Relaxed structures: MoTe2 on Mo0.25W0.75Se2

In the stack, the two sheets are strained by up to about 3% to share a cell.

The stack (Mo17Se32Te26W12), relaxed in r2SCAN+rVV10:
87
Lattice="13.0001 0 0 -6.5 11.2584 0 0 0 24.6547" pbc="T T F"
Se 0.001 1.876 6.975
Se 3.251 1.876 6.982
Se 6.5 1.876 6.98
Se 9.749 1.878 6.98
Se -1.625 4.693 6.978
Se 1.627 4.692 6.979
Se 4.875 4.691 6.981
Se 8.125 4.692 6.98
Se -3.25 7.505 6.98
Se 0 7.506 6.983
Se 3.249 7.505 6.98
Se 6.499 7.505 6.983
Se -4.875 10.319 6.977
Se -1.624 10.32 6.98
Se 1.623 10.321 6.979
Se 4.874 10.32 6.976
Mo 6.499 0.001 8.667
W -1.618 2.819 8.66
W 1.622 2.816 8.663
W 4.88 2.817 8.668
W 8.12 2.82 8.665
Mo -3.248 5.63 8.666
W 0.003 5.624 8.666
Mo 3.251 5.629 8.667
W 6.5 5.624 8.668
W -4.871 8.444 8.665
W -1.63 8.446 8.668
W 1.629 8.448 8.666
W 4.868 8.447 8.664
W -3.251 11.25 8.665
W 3.248 11.255 8.661
Mo 6.499 11.257 8.658
Se 0.002 1.871 10.341
Se 3.249 1.871 10.349
Se 9.755 1.881 10.343
Se -4.881 10.317 10.348
Se 4.872 10.324 10.343
Se 6.502 1.878 10.356
Se -1.619 4.691 10.351
Se 1.629 4.687 10.353
Se 4.874 4.69 10.358
Se 8.129 4.693 10.356
Se -3.25 7.504 10.357
Se 0.001 7.506 10.354
Se 3.247 7.508 10.355
Se 6.495 7.507 10.351
Se -1.627 10.319 10.357
Se 1.623 10.326 10.353
Te 5.811 0.459 14.082
Te 9.305 1.32 14.09
Te -0.192 2.195 14.093
Te 3.311 3.062 14.084
Te 6.808 3.922 14.081
Te -2.697 4.79 14.085
Te 0.807 5.657 14.083
Te 4.313 6.518 14.083
Te 7.812 7.387 14.083
Te -1.69 8.254 14.08
Te 1.811 9.113 14.083
Te 5.314 9.981 14.091
Te -4.184 10.855 14.087
Mo 0.312 0.17 15.861
Mo 3.812 1.038 15.86
Mo 7.308 1.902 15.86
Mo 10.807 2.769 15.861
Mo 1.31 3.637 15.86
Mo 4.81 4.501 15.86
Mo 8.308 5.366 15.86
Mo -1.191 6.233 15.858
Mo 2.311 7.097 15.859
Mo 5.812 7.962 15.861
Mo -3.689 8.83 15.859
Mo -0.19 9.696 15.857
Mo 3.31 10.56 15.86
Te 5.81 0.458 17.632
Te 9.31 1.324 17.633
Te -0.19 2.191 17.633
Te 3.31 3.057 17.633
Te 6.81 3.923 17.633
Te -2.69 4.789 17.633
Te 0.81 5.655 17.632
Te 4.31 6.521 17.633
Te 7.81 7.387 17.633
Te -1.69 8.253 17.632
Te 1.81 9.119 17.632
Te 5.31 9.985 17.633
Te -4.189 10.851 17.633
